Relaxed structures from a DFT study of these cases, among others:
- a parallel bilayer of H-WTe2 on H-MoTe2 in AbA BcB stacking; sites lettered from the bottom, anions in capitals, strained to a common lattice
- a parallel bilayer of H-WTe2 on H-MoTe2 in AbA CaC stacking; sites lettered from the bottom, anions in capitals, strained to a common lattice
- a parallel bilayer of H-WTe2 on H-MoTe2 midway between AbA BcB and AbA CaC stacking; sites lettered from the bottom, anions in capitals, strained to a common lattice
- a parallel bilayer of H-WTe2 on H-MoTe2 in AbA AbA stacking; sites lettered from the bottom, anions in capitals, strained to a common lattice
- a parallel bilayer of H-WTe2 on H-MoTe2 sliding from AbA BcB to AbA CaC stacking; sites lettered from the bottom, anions in capitals, strained to a common lattice
- a parallel bilayer of H-WTe2 on H-MoTe2 with its upper layer shifted 1/6 of the cell's long diagonal from AbA AbA stacking; sites lettered from the bottom, anions in capitals, strained to a common lattice
- a parallel bilayer of H-WTe2 on H-MoTe2 with its upper layer shifted 5/12 of the cell's long diagonal from AbA AbA stacking; sites lettered from the bottom, anions in capitals, strained to a common lattice
- a parallel bilayer of H-WTe2 on H-MoTe2 with its upper layer shifted 7/12 of the cell's long diagonal from AbA AbA stacking; sites lettered from the bottom, anions in capitals, strained to a common lattice

They can include metastable forms, forms that only their symmetry keeps from distorting, and reference structures, such as a clean host or a free molecule. Many lattices were held, and may come from another functional.

A free-standing sheet (2 Te and 1 W atoms), relaxed in r2SCAN+rVV10:
3
Lattice="3.0878 -1.7704 0 3.0878 1.7704 0 0 0 18" pbc="T T F"
Te 0.001 0 7.205
W 2.056 0 9
Te 0.001 0 10.795

A free-standing sheet (2 Te and 1 W atoms), relaxed in r2SCAN+rVV10:
3
Lattice="3.0644 -1.7692 0 3.0644 1.7692 0 0 0 18" pbc="T T F"
Te 0 0 7.2
W 2.043 0 9
Te 0 0 10.8

A free-standing sheet (1 Mo, 4 Te and 1 W atoms), relaxed in r2SCAN+rVV10:
6
Lattice="3.0644 -1.7692 0 3.0644 1.7692 0 0 0 25" pbc="T T F"
Te 0 0 6.769
Mo 2.043 0 8.566
Te 0 0 10.364
Te 0 0 14.629
W 2.043 0 16.431
Te 0 0 18.231

A free-standing sheet (1 Mo, 4 Te and 1 W atoms), relaxed in r2SCAN+rVV10 with the layers' lateral shift held:
6
Lattice="3.0644 -1.7692 0 3.0644 1.7692 0 0 0 25" pbc="T T F"
Te 0.004 0 6.908
Mo 2.043 0 8.705
Te 6.125 0 10.504
Te 1.025 0 14.49
W 3.064 0 16.292
Te 1.018 0 18.092

A free-standing sheet (1 Mo, 4 Te and 1 W atoms), relaxed in r2SCAN+rVV10:
6
Lattice="3.0644 -1.7692 0 3.0644 1.7692 0 0 0 25" pbc="T T F"
Te 0 0 7.107
Mo 2.043 0 8.903
Te 0 0 10.702
Te 2.043 0 14.292
W 4.086 0 16.093
Te 2.043 0 17.894

A free-standing sheet (1 Mo, 4 Te and 1 W atoms), relaxed in r2SCAN+rVV10 with the layers' lateral shift held:
6
Lattice="3.0644 -1.7692 0 3.0644 1.7692 0 0 0 25" pbc="T T F"
Te 6.127 0 7.072
Mo 2.043 0 8.868
Te 0.002 0 10.667
Te 2.552 0 14.326
W 4.597 0 16.128
Te 2.555 0 17.928

A free-standing sheet (1 Mo, 4 Te and 1 W atoms), relaxed in r2SCAN+rVV10 with the layers' lateral shift held:
6
Lattice="3.0644 -1.7692 0 3.0644 1.7692 0 0 0 25" pbc="T T F"
Te 0 0 7.044
Mo 2.043 0 8.84
Te 0 0 10.639
Te 3.065 0 14.354
W 5.108 0 16.156
Te 3.064 0 17.957

A free-standing sheet (1 Mo, 4 Te and 1 W atoms), relaxed in r2SCAN+rVV10 with the layers' lateral shift held:
6
Lattice="3.0644 -1.7692 0 3.0644 1.7692 0 0 0 25" pbc="T T F"
Te 0.002 0 7.077
Mo 2.043 0 8.874
Te 6.127 0 10.672
Te 3.577 0 14.321
W 5.618 0 16.124
Te 3.573 0 17.924

A free-standing sheet (1 Mo, 4 Te and 1 W atoms), relaxed in r2SCAN+rVV10:
6
Lattice="3.0644 -1.7692 0 3.0644 1.7692 0 0 0 25" pbc="T T F"
Te 0 0 7.113
Mo 2.043 0 8.91
Te 0 0 10.707
Te 4.086 0 14.285
W 0 0 16.088
Te 4.086 0 17.888

A free-standing sheet (1 Mo, 4 Te and 1 W atoms), relaxed in r2SCAN+rVV10 with the layers' lateral shift held:
6
Lattice="3.0644 -1.7692 0 3.0644 1.7692 0 0 0 25" pbc="T T F"
Te 6.125 0 6.91
Mo 2.043 0 8.707
Te 0.004 0 10.506
Te 5.103 0 14.487
W 1.022 0 16.29
Te 5.111 0 18.09

A free-standing sheet (2 Te and 1 W atoms), relaxed in rev-vdW-DF2:
3
Lattice="3.0791 -1.7654 0 3.0791 1.7654 0 0 0 18" pbc="T T F"
Te 0.001 0 7.185
W 2.051 0 9
Te 0.001 0 10.815

A free-standing sheet (2 Te and 1 W atoms), relaxed in rev-vdW-DF2:
3
Lattice="3.0543 -1.7634 0 3.0543 1.7634 0 0 0 18" pbc="T T F"
Te 0 0 7.179
W 2.036 0 9
Te 0 0 10.821

A free-standing sheet (1 Mo, 4 Te and 1 W atoms), relaxed in rev-vdW-DF2:
6
Lattice="3.0543 -1.7634 0 3.0543 1.7634 0 0 0 25" pbc="T T F"
Te 0 0 6.775
Mo 2.036 0 8.589
Te 0 0 10.406
Te 0 0 14.579
W 2.036 0 16.403
Te 0 0 18.225

A free-standing sheet (1 Mo, 4 Te and 1 W atoms), relaxed in rev-vdW-DF2 with the layers' lateral shift held:
6
Lattice="3.0543 -1.7634 0 3.0543 1.7634 0 0 0 25" pbc="T T F"
Te 0.004 0 6.915
Mo 2.037 0 8.729
Te 6.104 0 10.546
Te 1.022 0 14.439
W 3.054 0 16.263
Te 1.014 0 18.085

A free-standing sheet (1 Mo, 4 Te and 1 W atoms), relaxed in rev-vdW-DF2:
6
Lattice="3.0543 -1.7634 0 3.0543 1.7634 0 0 0 25" pbc="T T F"
Te 0 0 7.134
Mo 2.036 0 8.946
Te 0 0 10.765
Te 2.036 0 14.222
W 4.072 0 16.045
Te 2.036 0 17.867

A free-standing sheet (1 Mo, 4 Te and 1 W atoms), relaxed in rev-vdW-DF2 with the layers' lateral shift held:
6
Lattice="3.0543 -1.7634 0 3.0543 1.7634 0 0 0 25" pbc="T T F"
Te 6.106 0 7.093
Mo 2.036 0 8.906
Te 0.002 0 10.723
Te 2.544 0 14.263
W 4.582 0 16.086
Te 2.547 0 17.908

A free-standing sheet (1 Mo, 4 Te and 1 W atoms), relaxed in rev-vdW-DF2 with the layers' lateral shift held:
6
Lattice="3.0543 -1.7634 0 3.0543 1.7634 0 0 0 25" pbc="T T F"
Te 0 0 7.063
Mo 2.036 0 8.877
Te 0 0 10.694
Te 3.055 0 14.292
W 5.091 0 16.116
Te 3.054 0 17.937

A free-standing sheet (1 Mo, 4 Te and 1 W atoms), relaxed in rev-vdW-DF2 with the layers' lateral shift held:
6
Lattice="3.0543 -1.7634 0 3.0543 1.7634 0 0 0 25" pbc="T T F"
Te 0.002 0 7.097
Mo 2.036 0 8.911
Te 6.107 0 10.727
Te 3.566 0 14.257
W 5.6 0 16.082
Te 3.561 0 17.903

A free-standing sheet (1 Mo, 4 Te and 1 W atoms), relaxed in rev-vdW-DF2:
6
Lattice="3.0543 -1.7634 0 3.0543 1.7634 0 0 0 25" pbc="T T F"
Te 0 0 7.141
Mo 2.036 0 8.955
Te 0 0 10.771
Te 4.072 0 14.213
W 0 0 16.039
Te 4.072 0 17.86

A free-standing sheet (1 Mo, 4 Te and 1 W atoms), relaxed in rev-vdW-DF2 with the layers' lateral shift held:
6
Lattice="3.0543 -1.7634 0 3.0543 1.7634 0 0 0 25" pbc="T T F"
Te 6.105 0 6.916
Mo 2.036 0 8.73
Te 0.004 0 10.547
Te 5.086 0 14.438
W 1.018 0 16.263
Te 5.095 0 18.084

A free-standing sheet (2 Te and 1 W atoms), relaxed in optB86b-vdW:
3
Lattice="3.0758 -1.7635 0 3.0758 1.7635 0 0 0 18" pbc="T T F"
Te 0.001 0 7.184
W 2.048 0 9
Te 0.001 0 10.816

A free-standing sheet (2 Te and 1 W atoms), relaxed in optB86b-vdW:
3
Lattice="3.0507 -1.7613 0 3.0507 1.7613 0 0 0 18" pbc="T T F"
Te 0 0 7.178
W 2.034 0 9
Te 0 0 10.822

A free-standing sheet (1 Mo, 4 Te and 1 W atoms), relaxed in optB86b-vdW:
6
Lattice="3.0507 -1.7613 0 3.0507 1.7613 0 0 0 25" pbc="T T F"
Te 0 0 6.773
Mo 2.034 0 8.588
Te 0 0 10.405
Te 0 0 14.58
W 2.034 0 16.405
Te 0 0 18.227

A free-standing sheet (1 Mo, 4 Te and 1 W atoms), relaxed in optB86b-vdW with the layers' lateral shift held:
6
Lattice="3.0507 -1.7613 0 3.0507 1.7613 0 0 0 25" pbc="T T F"
Te 0.004 0 6.91
Mo 2.034 0 8.725
Te 6.097 0 10.542
Te 1.021 0 14.442
W 3.05 0 16.268
Te 1.013 0 18.09

A free-standing sheet (1 Mo, 4 Te and 1 W atoms), relaxed in optB86b-vdW:
6
Lattice="3.0507 -1.7613 0 3.0507 1.7613 0 0 0 25" pbc="T T F"
Te 0 0 7.129
Mo 2.034 0 8.942
Te 0 0 10.761
Te 2.034 0 14.225
W 4.068 0 16.049
Te 2.034 0 17.872

A free-standing sheet (1 Mo, 4 Te and 1 W atoms), relaxed in optB86b-vdW with the layers' lateral shift held:
6
Lattice="3.0507 -1.7613 0 3.0507 1.7613 0 0 0 25" pbc="T T F"
Te 6.099 0 7.088
Mo 2.034 0 8.902
Te 0.002 0 10.72
Te 2.541 0 14.265
W 4.576 0 16.09
Te 2.544 0 17.913

A free-standing sheet (1 Mo, 4 Te and 1 W atoms), relaxed in optB86b-vdW with the layers' lateral shift held:
6
Lattice="3.0507 -1.7613 0 3.0507 1.7613 0 0 0 25" pbc="T T F"
Te 0 0 7.058
Mo 2.034 0 8.873
Te 0 0 10.69
Te 3.051 0 14.295
W 5.085 0 16.12
Te 3.05 0 17.942

A free-standing sheet (1 Mo, 4 Te and 1 W atoms), relaxed in optB86b-vdW with the layers' lateral shift held:
6
Lattice="3.0507 -1.7613 0 3.0507 1.7613 0 0 0 25" pbc="T T F"
Te 0.002 0 7.092
Mo 2.034 0 8.907
Te 6.099 0 10.724
Te 3.561 0 14.26
W 5.593 0 16.086
Te 3.557 0 17.908

A free-standing sheet (1 Mo, 4 Te and 1 W atoms), relaxed in optB86b-vdW:
6
Lattice="3.0507 -1.7613 0 3.0507 1.7613 0 0 0 25" pbc="T T F"
Te 0 0 7.136
Mo 2.034 0 8.951
Te 0 0 10.767
Te 4.068 0 14.216
W 0 0 16.043
Te 4.068 0 17.864

A free-standing sheet (1 Mo, 4 Te and 1 W atoms), relaxed in optB86b-vdW with the layers' lateral shift held:
6
Lattice="3.0507 -1.7613 0 3.0507 1.7613 0 0 0 25" pbc="T T F"
Te 6.098 0 6.911
Mo 2.034 0 8.726
Te 0.004 0 10.543
Te 5.08 0 14.441
W 1.017 0 16.267
Te 5.088 0 18.089

A free-standing sheet (2 Te and 1 W atoms), relaxed in LDA with the lattice free:
3
Lattice="3.0091 -1.7373 0 3.0091 1.7373 0 0 0 18" pbc="T T F"
Te 0 0 7.193
W 2.006 0 9
Te 0 0 10.807

A free-standing sheet (2 Te and 1 W atoms), relaxed in LDA:
3
Lattice="3.0302 -1.7373 0 3.0302 1.7373 0 0 0 18" pbc="T T F"
Te 0.001 0 7.198
W 2.018 0 9
Te 0.001 0 10.802

A free-standing sheet (2 Te and 1 W atoms), relaxed in LDA:
3
Lattice="3.0048 -1.7348 0 3.0048 1.7348 0 0 0 18" pbc="T T F"
Te 0 0 7.191
W 2.003 0 9
Te 0 0 10.809

A free-standing sheet (1 Mo, 4 Te and 1 W atoms), relaxed in LDA:
6
Lattice="3.0048 -1.7348 0 3.0048 1.7348 0 0 0 25" pbc="T T F"
Te 0 0 6.786
Mo 2.003 0 8.585
Te 0 0 10.385
Te 0 0 14.595
W 2.003 0 16.405
Te 0 0 18.214

A free-standing sheet (1 Mo, 4 Te and 1 W atoms), relaxed in LDA with the layers' lateral shift held:
6
Lattice="3.0048 -1.7348 0 3.0048 1.7348 0 0 0 25" pbc="T T F"
Te 0.003 0 6.953
Mo 2.003 0 8.751
Te 6.006 0 10.552
Te 1.005 0 14.428
W 3.005 0 16.239
Te 0.999 0 18.048

A free-standing sheet (1 Mo, 4 Te and 1 W atoms), relaxed in LDA:
6
Lattice="3.0048 -1.7348 0 3.0048 1.7348 0 0 0 25" pbc="T T F"
Te 0 0 7.214
Mo 2.003 0 9.011
Te 0 0 10.814
Te 2.003 0 14.167
W 4.006 0 15.977
Te 2.003 0 17.787

A free-standing sheet (1 Mo, 4 Te and 1 W atoms), relaxed in LDA with the layers' lateral shift held:
6
Lattice="3.0048 -1.7348 0 3.0048 1.7348 0 0 0 25" pbc="T T F"
Te 6.007 0 7.164
Mo 2.003 0 8.962
Te 0.003 0 10.764
Te 2.502 0 14.216
W 4.507 0 16.027
Te 2.505 0 17.836

A free-standing sheet (1 Mo, 4 Te and 1 W atoms), relaxed in LDA with the layers' lateral shift held:
6
Lattice="3.0048 -1.7348 0 3.0048 1.7348 0 0 0 25" pbc="T T F"
Te -0.001 0 7.128
Mo 2.003 0 8.926
Te 0.001 0 10.728
Te 3.006 0 14.252
W 5.008 0 16.064
Te 3.004 0 17.872

A free-standing sheet (1 Mo, 4 Te and 1 W atoms), relaxed in LDA with the layers' lateral shift held:
6
Lattice="3.0048 -1.7348 0 3.0048 1.7348 0 0 0 25" pbc="T T F"
Te 0.002 0 7.17
Mo 2.003 0 8.969
Te 6.008 0 10.77
Te 3.508 0 14.209
W 5.509 0 16.022
Te 3.503 0 17.83

A free-standing sheet (1 Mo, 4 Te and 1 W atoms), relaxed in LDA:
6
Lattice="3.0048 -1.7348 0 3.0048 1.7348 0 0 0 25" pbc="T T F"
Te 0 0 7.223
Mo 2.003 0 9.022
Te 0 0 10.822
Te 4.006 0 14.156
W 0 0 15.97
Te 4.006 0 17.777

A free-standing sheet (1 Mo, 4 Te and 1 W atoms), relaxed in LDA with the layers' lateral shift held:
6
Lattice="3.0048 -1.7348 0 3.0048 1.7348 0 0 0 25" pbc="T T F"
Te 6.006 0 6.954
Mo 2.003 0 8.753
Te 0.003 0 10.554
Te 5.005 0 14.426
W 1.002 0 16.237
Te 5.011 0 18.046

A free-standing sheet (1 Mo, 4 Te and 1 W atoms), relaxed in r2SCAN+rVV10 with the layers' lateral shift held:
6
Lattice="3.0644 -1.7692 0 3.0644 1.7692 0 0 0 25" pbc="T T F"
Te 3.064 1.765 6.987
Mo 2.043 0 8.783
Te 3.065 -1.764 10.582
Te 3.065 0.438 14.411
W 5.107 0.443 16.213
Te 3.064 0.446 18.013
